Relaxed surfaces of ZnNiTe3O8 (C2)

Miller indices refer to the conventional cell with roughly a = 12.5 Å, b = 5.2 Å, c = 11.6 Å, beta = 98.7°. A slab's termination, or an adsorbate's site, needn't be the most stable one. Unless it was free, the lattice is the bulk crystal's, which may come from another functional.

A (111) slab with H2O added as an adsorbate (H2Ni8O65Te24Zn8), relaxed in r2SCAN with the first 52 atoms held:
107
Lattice="13.5433 0 0 -6.4204 12.7387 0 0 0 22.178" pbc="T T F"
Te -3.725 9.319 5.881
Te 3.047 9.319 5.881
O -5.3 10.612 5.894
O 1.472 10.612 5.894
O -2.122 7.87 6.023
O 4.65 7.87 6.023
O 1.882 7.874 6.179
O 8.654 7.873 6.179
Ni -0.048 7.974 6.288
Ni 6.724 7.974 6.288
O -0.654 12.159 6.501
O 6.118 12.159 6.501
O -0.166 3.479 6.659
O 6.605 3.479 6.659
Zn -0.513 1.619 6.85
Zn 6.259 1.619 6.85
O -0.534 6.223 6.994
O 6.237 6.223 6.994
Te -2.439 6.359 7.228
Te 4.332 6.359 7.228
O -0.422 9.415 7.475
O 6.35 9.415 7.475
Te 0.541 11.062 7.514
Te 7.312 11.062 7.514
O -3.349 9.843 7.649
O 3.423 9.843 7.649
O 1.067 0.875 7.66
O 7.839 0.875 7.66
Te -2.549 12.368 7.681
Te 4.223 12.368 7.681
O 4.593 1.387 7.797
O 11.365 1.387 7.797
Te 0.106 4.46 8.241
Te 6.878 4.46 8.241
O -1.797 4.633 8.621
O 4.975 4.633 8.621
O -2.322 7.363 8.819
O 4.45 7.363 8.819
Ni -1.837 9.311 8.907
Ni 4.935 9.311 8.907
O -1.404 11.44 8.93
O 5.368 11.44 8.93
Zn 4.501 2.633 9.343
Zn 11.273 2.633 9.343
O 2.508 2.76 9.282
O 9.28 2.76 9.282
O -0.154 2.85 9.343
O 6.618 2.85 9.343
O -3.569 12.682 9.341
O 3.203 12.682 9.341
Te 1.293 1.339 9.463
Te 8.065 1.339 9.463
Te 7.848 7.325 10.138
Te 1.111 7.316 10.152
Ni -2.13 5.936 10.304
Ni 4.63 5.936 10.319
O -0.443 8.733 10.306
O 6.317 8.711 10.307
O 2.551 5.819 10.372
O 9.33 5.828 10.361
O -0.122 5.917 10.366
O 6.639 5.908 10.365
O -2.713 9.769 10.748
O 4.072 9.779 10.736
Zn -2.107 12.135 10.813
Zn 4.662 12.138 10.817
O 4.756 1.421 10.991
O 11.536 1.422 10.995
O 4.184 4.106 11.337
O 10.958 4.103 11.307
Te 2.29 4.35 11.697
Te 9.065 4.351 11.667
O -2.231 7.169 11.889
O 4.472 7.169 11.897
O 1.363 7.819 11.947
O 8.132 7.798 11.94
Te -1.5 8.924 11.957
Te 5.242 8.899 11.98
O -0.595 11.567 11.991
O 6.138 11.558 12.027
Te -4.595 10.288 12.144
Te 2.189 10.294 12.066
O -3.573 11.898 12.21
O 3.146 11.931 12.171
Te 4.839 2.372 12.608
Te 11.598 2.386 12.605
O 2.955 2.506 12.926
O 9.707 2.53 12.892
Ni 9.667 7.225 12.938
Ni 2.858 7.274 13.086
O 3.406 9.259 13.148
O 2.455 5.388 13.214
O 9.286 5.399 13.186
O -3.421 9.175 13.187
Zn 2.381 0.666 13.306
Zn 9.189 0.672 13.346
O 0.5 0.756 13.627
O 4.582 0.735 13.682
O 7.319 0.673 13.7
O 11.301 0.764 13.691
O 1.218 10.593 13.725
O 8.034 10.744 13.777
Te -0.321 11.994 13.802
Te 6.455 12.035 13.815
H 1.472 8.682 14.632
H 0.918 7.228 14.745
O 1.727 7.75 14.766

A (111) slab with H2O added as an adsorbate (H2Ni8O65Te24Zn8), relaxed in r2SCAN with the first 52 atoms held:
107
Lattice="13.5433 0 0 -6.4204 12.7387 0 0 0 22.178" pbc="T T F"
Te -3.725 9.319 5.881
Te 3.047 9.319 5.881
O -5.3 10.612 5.894
O 1.472 10.612 5.894
O -2.122 7.87 6.023
O 4.65 7.87 6.023
O 1.882 7.874 6.179
O 8.654 7.873 6.179
Ni -0.048 7.974 6.288
Ni 6.724 7.974 6.288
O -0.654 12.159 6.501
O 6.118 12.159 6.501
O -0.166 3.479 6.659
O 6.605 3.479 6.659
Zn -0.513 1.619 6.85
Zn 6.259 1.619 6.85
O -0.534 6.223 6.994
O 6.237 6.223 6.994
Te -2.439 6.359 7.228
Te 4.332 6.359 7.228
O -0.422 9.415 7.475
O 6.35 9.415 7.475
Te 0.541 11.062 7.514
Te 7.312 11.062 7.514
O -3.349 9.843 7.649
O 3.423 9.843 7.649
O 1.067 0.875 7.66
O 7.839 0.875 7.66
Te -2.549 12.368 7.681
Te 4.223 12.368 7.681
O 4.593 1.387 7.797
O 11.365 1.387 7.797
Te 0.106 4.46 8.241
Te 6.878 4.46 8.241
O -1.797 4.633 8.621
O 4.975 4.633 8.621
O -2.322 7.363 8.819
O 4.45 7.363 8.819
Ni -1.837 9.311 8.907
Ni 4.935 9.311 8.907
O -1.404 11.44 8.93
O 5.368 11.44 8.93
Zn 4.501 2.633 9.343
Zn 11.273 2.633 9.343
O 2.508 2.76 9.282
O 9.28 2.76 9.282
O -0.154 2.85 9.343
O 6.618 2.85 9.343
O -3.569 12.682 9.341
O 3.203 12.682 9.341
Te 1.293 1.339 9.463
Te 8.065 1.339 9.463
Te 7.867 7.323 10.136
Te 1.098 7.297 10.158
Ni -2.136 5.938 10.304
Ni 4.637 5.927 10.303
O -0.444 8.728 10.315
O 6.33 8.728 10.306
O 2.545 5.805 10.377
O 9.331 5.83 10.361
O -0.135 5.901 10.361
O 6.646 5.913 10.353
O 4.063 9.748 10.748
O -2.706 9.786 10.769
Zn 4.653 12.133 10.802
Zn -2.097 12.156 10.833
O 4.785 1.421 10.984
O 11.543 1.42 10.989
O 4.19 4.096 11.305
O 10.961 4.109 11.297
Te 2.31 4.318 11.697
Te 9.067 4.348 11.676
O -2.238 7.184 11.885
O 4.53 7.156 11.878
O 8.138 7.807 11.936
O 1.344 7.767 11.965
Te -1.488 8.928 11.972
Te 5.272 8.909 11.972
O 6.089 11.489 12.024
O -0.58 11.559 12.006
Te -4.559 10.327 12.135
Te 2.193 10.273 12.119
O -3.563 11.938 12.23
O 3.179 11.897 12.173
Te 4.873 2.377 12.601
Te 11.612 2.405 12.586
O 2.987 2.501 12.93
O 9.716 2.548 12.869
Ni 2.903 7.21 12.949
Ni 9.67 7.238 12.942
O 2.523 5.381 13.204
O 9.292 5.408 13.185
O -3.415 9.198 13.204
O 3.369 9.163 13.176
Zn 9.21 0.667 13.322
O 0.425 0.788 13.406
Zn 2.394 0.676 13.47
O 7.35 0.735 13.658
O 4.663 0.767 13.684
O 11.276 0.775 13.671
O 1.286 10.708 13.761
O 8.048 10.774 13.785
Te -0.261 12.032 13.802
Te 6.42 12.085 13.775
H -4.403 11.55 14.96
O -3.98 12.38 15.288
H -3.077 12.16 15.537

A (111) slab with H2O added as an adsorbate (H2Ni8O65Te24Zn8), relaxed in r2SCAN with the first 52 atoms held:
107
Lattice="13.5433 0 0 -6.4204 12.7387 0 0 0 22.178" pbc="T T F"
O 1.246 10.745 5.876
O 8.018 10.745 5.876
Te -0.325 12.043 5.852
Te 6.446 12.043 5.852
O 0.489 0.765 6.044
O 4.52 0.775 5.993
O 7.261 0.765 6.044
O 11.292 0.775 5.993
Zn 2.37 0.685 6.351
Zn 9.141 0.685 6.351
O -3.422 9.159 6.45
O 3.349 9.159 6.45
O 2.459 5.341 6.582
O 9.231 5.341 6.582
Ni 2.897 7.168 6.712
Ni 9.668 7.168 6.713
O 2.922 2.528 6.817
O 9.693 2.528 6.817
Te 4.808 2.375 7.088
Te 11.58 2.375 7.088
Te -4.593 10.279 7.498
Te 2.179 10.279 7.498
O -3.606 11.908 7.451
O 3.165 11.908 7.451
O -0.642 11.573 7.645
O 6.13 11.573 7.645
O 1.35 7.789 7.654
O 8.122 7.789 7.654
Te -1.516 8.932 7.668
Te 5.256 8.932 7.668
O -2.256 7.182 7.789
O 4.516 7.182 7.789
Te 2.297 4.298 8.122
Te 9.069 4.298 8.122
O 4.196 4.119 8.399
O 10.967 4.119 8.399
O 4.67 1.417 8.71
O 11.442 1.417 8.71
Zn -2.144 12.183 8.838
Zn 4.628 12.183 8.838
O -2.714 9.791 8.877
O 4.058 9.791 8.877
O 2.56 5.819 9.333
O 9.332 5.819 9.333
O -0.112 5.941 9.267
O 6.659 5.941 9.267
O -0.444 8.748 9.319
O 6.328 8.748 9.319
Ni -2.128 5.971 9.377
Ni 4.644 5.971 9.377
Te 1.121 7.349 9.463
Te 7.893 7.349 9.463
Te 1.302 1.378 10.105
Te 8.066 1.394 10.116
Zn 4.468 2.738 10.276
Zn 11.236 2.727 10.277
O 2.478 2.811 10.318
O 9.257 2.816 10.319
O -3.613 12.695 10.251
O 3.162 12.692 10.253
O -0.2 2.829 10.387
O 6.585 2.832 10.404
Ni -1.878 9.361 10.738
O -1.434 11.514 10.719
O 5.336 11.495 10.732
Ni 4.897 9.343 10.757
O -2.358 7.355 10.888
O 4.408 7.355 10.889
O -1.812 4.669 11.107
O 4.963 4.665 11.095
Te 0.066 4.382 11.6
Te 6.833 4.406 11.621
O 4.518 1.437 11.819
O 11.289 1.425 11.824
O 1.055 0.88 11.901
O 7.839 0.891 11.915
Te -2.624 12.43 11.937
Te 4.137 12.423 11.935
O -3.386 9.893 11.973
O 3.359 9.864 11.981
Te 0.491 11.098 12.121
Te 7.253 11.08 12.108
O -0.504 9.473 12.211
O 6.278 9.456 12.246
Te -2.493 6.348 12.463
Te 4.281 6.35 12.469
Zn -0.555 1.509 12.787
Zn 6.218 1.527 12.786
O -0.595 6.193 12.782
O 6.174 6.204 12.78
O -0.282 3.371 13.128
O 6.48 3.385 13.141
O -0.674 12.233 13.137
O 6.1 12.218 13.15
O 8.619 7.94 13.425
Ni -0.128 8.003 13.373
O 1.791 7.919 13.475
O -2.174 7.898 13.641
Ni 6.618 8.032 13.552
O 4.527 7.878 13.667
Te -3.728 9.34 13.739
Te 2.978 9.347 13.749
O -5.298 10.73 13.736
O 1.433 10.674 13.74
H 7.188 10.023 14.828
O 6.693 9.245 15.203
H 5.831 9.566 15.485

A (111) slab with H2O added as an adsorbate (H2Ni8O65Te24Zn8), relaxed in r2SCAN with the first 52 atoms held:
107
Lattice="13.5433 0 0 -6.4204 12.7387 0 0 0 22.178" pbc="T T F"
O 1.246 10.745 5.876
O 8.018 10.745 5.876
Te -0.325 12.043 5.852
Te 6.446 12.043 5.852
O 0.489 0.765 6.044
O 4.52 0.775 5.993
O 7.261 0.765 6.044
O 11.292 0.775 5.993
Zn 2.37 0.685 6.351
Zn 9.141 0.685 6.351
O -3.422 9.159 6.45
O 3.349 9.159 6.45
O 2.459 5.341 6.582
O 9.231 5.341 6.582
Ni 2.897 7.168 6.712
Ni 9.668 7.168 6.713
O 2.922 2.528 6.817
O 9.693 2.528 6.817
Te 4.808 2.375 7.088
Te 11.58 2.375 7.088
Te -4.593 10.279 7.498
Te 2.179 10.279 7.498
O -3.606 11.908 7.451
O 3.165 11.908 7.451
O -0.642 11.573 7.645
O 6.13 11.573 7.645
O 1.35 7.789 7.654
O 8.122 7.789 7.654
Te -1.516 8.932 7.668
Te 5.256 8.932 7.668
O -2.256 7.182 7.789
O 4.516 7.182 7.789
Te 2.297 4.298 8.122
Te 9.069 4.298 8.122
O 4.196 4.119 8.399
O 10.967 4.119 8.399
O 4.67 1.417 8.71
O 11.442 1.417 8.71
Zn -2.144 12.183 8.838
Zn 4.628 12.183 8.838
O -2.714 9.791 8.877
O 4.058 9.791 8.877
O 2.56 5.819 9.333
O 9.332 5.819 9.333
O -0.112 5.941 9.267
O 6.659 5.941 9.267
O -0.444 8.748 9.319
O 6.328 8.748 9.319
Ni -2.128 5.971 9.377
Ni 4.644 5.971 9.377
Te 1.121 7.349 9.463
Te 7.893 7.349 9.463
Te 8.152 1.372 10.126
Te 1.255 1.37 10.187
Zn 4.458 2.722 10.285
Zn 11.287 2.686 10.331
O 2.464 2.787 10.348
O -3.644 12.687 10.296
O 3.245 12.723 10.278
O 6.609 2.805 10.388
O 9.315 2.808 10.399
O -0.193 2.873 10.406
Ni 4.918 9.316 10.731
Ni -1.877 9.367 10.749
O -1.442 11.511 10.712
O 5.376 11.455 10.722
O 4.419 7.333 10.898
O -2.386 7.382 10.881
O 4.977 4.647 11.108
O -1.782 4.721 11.092
Te 0.127 4.505 11.512
Te 6.858 4.361 11.588
O 4.524 1.427 11.83
O 7.85 0.854 11.907
O 11.476 1.353 11.889
Te -2.614 12.419 11.944
O 0.993 0.89 11.99
O -3.398 9.867 12.009
O 3.443 9.875 12
Te 4.232 12.379 11.983
O 6.441 9.265 12.052
Te 7.272 10.968 12.114
Te 0.535 11.102 12.123
O -0.475 9.487 12.202
Te -2.434 6.38 12.465
Te 4.321 6.353 12.495
O -0.514 6.298 12.673
Zn 6.239 1.506 12.775
O 6.215 6.167 12.793
Zn -0.476 1.763 12.948
O 6.521 3.359 13.126
O -0.162 3.616 13.118
O -0.64 12.223 13.139
O 5.946 11.795 13.203
Ni 6.742 7.947 13.397
Ni -0.052 8.048 13.376
O 1.88 7.926 13.478
O 8.675 7.857 13.53
O -2.117 7.92 13.658
O 4.654 7.907 13.652
O 1.481 10.661 13.732
Te -3.724 9.329 13.785
Te 3.06 9.36 13.768
O 8.187 10.566 13.767
H 6.48 12.736 14.479
O -0.465 0.921 14.802
H 0.385 0.919 15.252

A (111) slab with NH3 added as an adsorbate (H3NNi8O64Te24Zn8), relaxed in r2SCAN with the first 52 atoms held:
108
Lattice="13.5433 0 0 -6.4204 12.7387 0 0 0 22.178" pbc="T T F"
Te -3.725 9.319 5.881
Te 3.047 9.319 5.881
O -5.3 10.612 5.894
O 1.472 10.612 5.894
O -2.122 7.87 6.023
O 4.65 7.87 6.023
O 1.882 7.874 6.179
O 8.654 7.873 6.179
Ni -0.048 7.974 6.288
Ni 6.724 7.974 6.288
O -0.654 12.159 6.501
O 6.118 12.159 6.501
O -0.166 3.479 6.659
O 6.605 3.479 6.659
Zn -0.513 1.619 6.85
Zn 6.259 1.619 6.85
O -0.534 6.223 6.994
O 6.237 6.223 6.994
Te -2.439 6.359 7.228
Te 4.332 6.359 7.228
O -0.422 9.415 7.475
O 6.35 9.415 7.475
Te 0.541 11.062 7.514
Te 7.312 11.062 7.514
O -3.349 9.843 7.649
O 3.423 9.843 7.649
O 1.067 0.875 7.66
O 7.839 0.875 7.66
Te -2.549 12.368 7.681
Te 4.223 12.368 7.681
O 4.593 1.387 7.797
O 11.365 1.387 7.797
Te 0.106 4.46 8.241
Te 6.878 4.46 8.241
O -1.797 4.633 8.621
O 4.975 4.633 8.621
O -2.322 7.363 8.819
O 4.45 7.363 8.819
Ni -1.837 9.311 8.907
Ni 4.935 9.311 8.907
O -1.404 11.44 8.93
O 5.368 11.44 8.93
Zn 4.501 2.633 9.343
Zn 11.273 2.633 9.343
O 2.508 2.76 9.282
O 9.28 2.76 9.282
O -0.154 2.85 9.343
O 6.618 2.85 9.343
O -3.569 12.682 9.341
O 3.203 12.682 9.341
Te 1.293 1.339 9.463
Te 8.065 1.339 9.463
Te 7.843 7.325 10.143
Te 1.117 7.313 10.17
Ni -2.129 5.936 10.304
Ni 4.627 5.934 10.319
O -0.44 8.735 10.311
O 6.312 8.708 10.311
O 2.553 5.814 10.371
O 9.33 5.828 10.363
O -0.122 5.914 10.36
O 6.636 5.906 10.37
O 4.064 9.774 10.738
O -2.712 9.763 10.752
Zn -2.107 12.13 10.814
Zn 4.665 12.137 10.814
O 4.768 1.409 10.986
O 11.536 1.421 10.994
O 4.186 4.085 11.308
O 10.959 4.102 11.308
Te 2.293 4.327 11.681
Te 9.066 4.351 11.667
O -2.226 7.166 11.892
O 4.457 7.168 11.902
O 8.127 7.792 11.947
O 1.345 7.796 11.973
Te -1.495 8.923 11.96
Te 5.231 8.895 11.983
O -0.605 11.558 12.003
O 6.141 11.559 12.024
Te -4.597 10.281 12.144
Te 2.188 10.3 12.092
O -3.58 11.893 12.204
O 3.145 11.94 12.159
Te 4.836 2.367 12.599
Te 11.597 2.383 12.606
O 2.946 2.497 12.895
O 9.707 2.533 12.895
Ni 9.67 7.223 12.938
Ni 2.846 7.253 13.119
O 2.488 5.343 13.207
O 9.286 5.397 13.188
O -3.423 9.172 13.192
O 3.409 9.268 13.167
Zn 2.376 0.659 13.301
Zn 9.173 0.677 13.33
O 0.497 0.753 13.636
O 4.564 0.74 13.681
O 7.298 0.711 13.677
O 11.298 0.76 13.689
O 1.241 10.662 13.748
O 8.031 10.741 13.777
Te -0.32 12.012 13.806
Te 6.449 12.031 13.814
H 0.876 7.004 14.701
N 1.7 7.589 14.786
H 1.421 8.569 14.776
H 2.127 7.388 15.683

A (111) slab with NH3 added as an adsorbate (H3NNi8O64Te24Zn8), relaxed in r2SCAN with the first 52 atoms held:
108
Lattice="13.5433 0 0 -6.4204 12.7387 0 0 0 22.178" pbc="T T F"
O 1.246 10.745 5.876
O 8.018 10.745 5.876
Te -0.325 12.043 5.852
Te 6.446 12.043 5.852
O 0.489 0.765 6.044
O 4.52 0.775 5.993
O 7.261 0.765 6.044
O 11.292 0.775 5.993
Zn 2.37 0.685 6.351
Zn 9.141 0.685 6.351
O -3.422 9.159 6.45
O 3.349 9.159 6.45
O 2.459 5.341 6.582
O 9.231 5.341 6.582
Ni 2.897 7.168 6.712
Ni 9.668 7.168 6.713
O 2.922 2.528 6.817
O 9.693 2.528 6.817
Te 4.808 2.375 7.088
Te 11.58 2.375 7.088
Te -4.593 10.279 7.498
Te 2.179 10.279 7.498
O -3.606 11.908 7.451
O 3.165 11.908 7.451
O -0.642 11.573 7.645
O 6.13 11.573 7.645
O 1.35 7.789 7.654
O 8.122 7.789 7.654
Te -1.516 8.932 7.668
Te 5.256 8.932 7.668
O -2.256 7.182 7.789
O 4.516 7.182 7.789
Te 2.297 4.298 8.122
Te 9.069 4.298 8.122
O 4.196 4.119 8.399
O 10.967 4.119 8.399
O 4.67 1.417 8.71
O 11.442 1.417 8.71
Zn -2.144 12.183 8.838
Zn 4.628 12.183 8.838
O -2.714 9.791 8.877
O 4.058 9.791 8.877
O 2.56 5.819 9.333
O 9.332 5.819 9.333
O -0.112 5.941 9.267
O 6.659 5.941 9.267
O -0.444 8.748 9.319
O 6.328 8.748 9.319
Ni -2.128 5.971 9.377
Ni 4.644 5.971 9.377
Te 1.121 7.349 9.463
Te 7.893 7.349 9.463
Te 1.299 1.372 10.111
Te 8.077 1.39 10.125
Zn 4.461 2.735 10.273
Zn 11.24 2.727 10.281
O 2.475 2.808 10.307
O 9.26 2.818 10.324
O -3.61 12.693 10.251
O 3.163 12.693 10.26
O -0.2 2.823 10.391
O 6.579 2.83 10.411
Ni -1.869 9.368 10.738
O -1.428 11.521 10.721
O 5.334 11.485 10.73
Ni 4.896 9.351 10.758
O -2.355 7.364 10.891
O 4.404 7.366 10.876
O -1.809 4.669 11.107
O 4.951 4.664 11.092
Te 0.064 4.38 11.601
Te 6.82 4.408 11.608
O 4.515 1.444 11.822
O 11.299 1.418 11.825
O 1.072 0.885 11.911
O 7.846 0.903 11.927
Te -2.623 12.433 11.937
Te 4.152 12.414 11.94
O -3.372 9.915 11.976
O 3.36 9.869 11.99
Te 0.5 11.106 12.129
O -0.489 9.478 12.206
Te 7.261 11.043 12.153
O 6.278 9.421 12.26
Te -2.479 6.369 12.474
Te 4.259 6.37 12.456
Zn -0.545 1.502 12.784
Zn 6.217 1.535 12.779
O -0.577 6.198 12.772
O 6.148 6.189 12.775
O -0.286 3.369 13.131
O 6.481 3.398 13.148
O -0.672 12.24 13.141
O 6.103 12.205 13.153
O 8.679 7.919 13.414
Ni -0.113 8.01 13.374
O 1.802 7.928 13.494
Ni 6.658 7.999 13.56
O -2.142 7.907 13.651
O 4.521 7.884 13.665
Te -3.729 9.367 13.742
Te 2.99 9.359 13.764
O -5.328 10.637 13.772
O 1.433 10.681 13.751
H 6.59 6.112 15.184
N 6.813 7.084 15.38
H 7.77 7.116 15.711
H 6.198 7.405 16.118

A (111) slab with NH3 added as an adsorbate (H3NNi8O64Te24Zn8), relaxed in r2SCAN with the first 52 atoms held:
108
Lattice="13.5433 0 0 -6.4204 12.7387 0 0 0 22.178" pbc="T T F"
O 1.246 10.745 5.876
O 8.018 10.745 5.876
Te -0.325 12.043 5.852
Te 6.446 12.043 5.852
O 0.489 0.765 6.044
O 4.52 0.775 5.993
O 7.261 0.765 6.044
O 11.292 0.775 5.993
Zn 2.37 0.685 6.351
Zn 9.141 0.685 6.351
O -3.422 9.159 6.45
O 3.349 9.159 6.45
O 2.459 5.341 6.582
O 9.231 5.341 6.582
Ni 2.897 7.168 6.712
Ni 9.668 7.168 6.713
O 2.922 2.528 6.817
O 9.693 2.528 6.817
Te 4.808 2.375 7.088
Te 11.58 2.375 7.088
Te -4.593 10.279 7.498
Te 2.179 10.279 7.498
O -3.606 11.908 7.451
O 3.165 11.908 7.451
O -0.642 11.573 7.645
O 6.13 11.573 7.645
O 1.35 7.789 7.654
O 8.122 7.789 7.654
Te -1.516 8.932 7.668
Te 5.256 8.932 7.668
O -2.256 7.182 7.789
O 4.516 7.182 7.789
Te 2.297 4.298 8.122
Te 9.069 4.298 8.122
O 4.196 4.119 8.399
O 10.967 4.119 8.399
O 4.67 1.417 8.71
O 11.442 1.417 8.71
Zn -2.144 12.183 8.838
Zn 4.628 12.183 8.838
O -2.714 9.791 8.877
O 4.058 9.791 8.877
O 2.56 5.819 9.333
O 9.332 5.819 9.333
O -0.112 5.941 9.267
O 6.659 5.941 9.267
O -0.444 8.748 9.319
O 6.328 8.748 9.319
Ni -2.128 5.971 9.377
Ni 4.644 5.971 9.377
Te 1.121 7.349 9.463
Te 7.893 7.349 9.463
Te 8.155 1.367 10.128
Te 1.256 1.378 10.165
O 9.665 0.001 10.28
Zn 4.459 2.725 10.279
Zn 11.282 2.683 10.336
O 2.465 2.793 10.34
O -3.638 12.69 10.278
O 6.6 2.81 10.392
O 9.308 2.814 10.399
O -0.195 2.873 10.382
Ni 4.909 9.323 10.733
Ni -1.876 9.368 10.746
O -1.44 11.514 10.713
O 5.363 11.459 10.703
O 4.42 7.336 10.897
O -2.373 7.38 10.882
O -1.793 4.715 11.101
O 4.973 4.654 11.111
Te 0.108 4.468 11.536
Te 6.855 4.362 11.587
O 4.513 1.433 11.83
O 7.844 0.857 11.91
O 11.469 1.376 11.902
Te -2.624 12.423 11.933
O 1.009 0.884 11.962
O -3.408 9.868 11.991
O 3.422 9.865 11.997
Te 4.249 12.39 11.99
O 6.404 9.309 12.09
Te 7.266 11.002 12.089
Te 0.527 11.107 12.127
O -0.484 9.491 12.209
Te 4.313 6.349 12.489
Te -2.447 6.38 12.467
O -0.538 6.277 12.72
Zn 6.231 1.51 12.766
O 6.207 6.174 12.798
Zn -0.469 1.641 13.009
O 6.517 3.362 13.128
O -0.199 3.544 13.112
O -0.648 12.229 13.142
O 5.972 11.902 13.156
Ni -0.077 8.046 13.38
Ni 6.708 7.961 13.399
O 1.855 7.926 13.491
O 8.637 7.906 13.548
O -2.146 7.927 13.658
O 4.632 7.9 13.657
O -5.336 10.654 13.746
O 1.472 10.667 13.74
Te -3.737 9.359 13.774
Te 3.042 9.357 13.765
H 0.394 0.101 14.815
N 0.001 1.036 14.907
H 0.679 1.649 15.344
H 12.747 0.958 15.527

A (111) slab with NH3 added as an adsorbate (H3NNi8O64Te24Zn8), relaxed in r2SCAN with the first 52 atoms held:
108
Lattice="13.5433 0 0 -6.4204 12.7387 0 0 0 22.178" pbc="T T F"
Te -3.725 9.319 5.881
Te 3.047 9.319 5.881
O -5.3 10.612 5.894
O 1.472 10.612 5.894
O -2.122 7.87 6.023
O 4.65 7.87 6.023
O 1.882 7.874 6.179
O 8.654 7.873 6.179
Ni -0.048 7.974 6.288
Ni 6.724 7.974 6.288
O -0.654 12.159 6.501
O 6.118 12.159 6.501
O -0.166 3.479 6.659
O 6.605 3.479 6.659
Zn -0.513 1.619 6.85
Zn 6.259 1.619 6.85
O -0.534 6.223 6.994
O 6.237 6.223 6.994
Te -2.439 6.359 7.228
Te 4.332 6.359 7.228
O -0.422 9.415 7.475
O 6.35 9.415 7.475
Te 0.541 11.062 7.514
Te 7.312 11.062 7.514
O -3.349 9.843 7.649
O 3.423 9.843 7.649
O 1.067 0.875 7.66
O 7.839 0.875 7.66
Te -2.549 12.368 7.681
Te 4.223 12.368 7.681
O 4.593 1.387 7.797
O 11.365 1.387 7.797
Te 0.106 4.46 8.241
Te 6.878 4.46 8.241
O -1.797 4.633 8.621
O 4.975 4.633 8.621
O -2.322 7.363 8.819
O 4.45 7.363 8.819
Ni -1.837 9.311 8.907
Ni 4.935 9.311 8.907
O -1.404 11.44 8.93
O 5.368 11.44 8.93
Zn 4.501 2.633 9.343
Zn 11.273 2.633 9.343
O 2.508 2.76 9.282
O 9.28 2.76 9.282
O -0.154 2.85 9.343
O 6.618 2.85 9.343
O -3.569 12.682 9.341
O 3.203 12.682 9.341
Te 1.293 1.339 9.463
Te 8.065 1.339 9.463
Te 7.87 7.327 10.136
Te 1.098 7.293 10.163
Ni -2.138 5.941 10.305
Ni 4.64 5.925 10.3
O 6.649 5.916 10.347
O -0.442 8.727 10.318
O 6.331 8.728 10.302
O 2.546 5.801 10.38
O 9.332 5.834 10.361
O -0.137 5.899 10.364
O 4.061 9.737 10.746
O -2.693 9.81 10.777
Zn -2.1 12.146 10.841
Zn 4.644 12.134 10.796
O 4.79 1.41 10.978
O 11.538 1.422 10.991
O 4.195 4.09 11.297
O 10.961 4.113 11.299
Te 2.318 4.31 11.695
Te 9.067 4.352 11.678
O 4.538 7.149 11.879
O -2.246 7.196 11.881
O 8.13 7.81 11.938
O 1.345 7.757 11.971
Te -1.485 8.936 11.974
Te 5.276 8.904 11.969
O 6.08 11.488 12.012
O -0.57 11.558 12.012
Te 2.195 10.263 12.118
Te -4.562 10.35 12.167
O 3.176 11.889 12.168
O -3.557 11.958 12.266
Te 4.886 2.367 12.593
Te 11.604 2.405 12.588
O 3.001 2.487 12.929
O 9.708 2.553 12.866
Ni 2.91 7.201 12.945
Ni 9.665 7.248 12.94
O 2.534 5.371 13.205
O 9.294 5.414 13.187
O -3.423 9.205 13.218
O 3.375 9.154 13.174
Zn 9.223 0.657 13.329
O 0.384 0.804 13.405
Zn 2.362 0.681 13.503
O 7.376 0.721 13.688
O 4.712 0.771 13.69
O 11.257 0.776 13.676
O 1.295 10.691 13.764
O 8.031 10.805 13.794
Te -0.248 12.025 13.81
Te 6.41 12.073 13.763
H -4.146 11.795 15.435
N 2.518 0.044 15.467
H 3.472 0.142 15.794
H 1.902 0.501 16.128
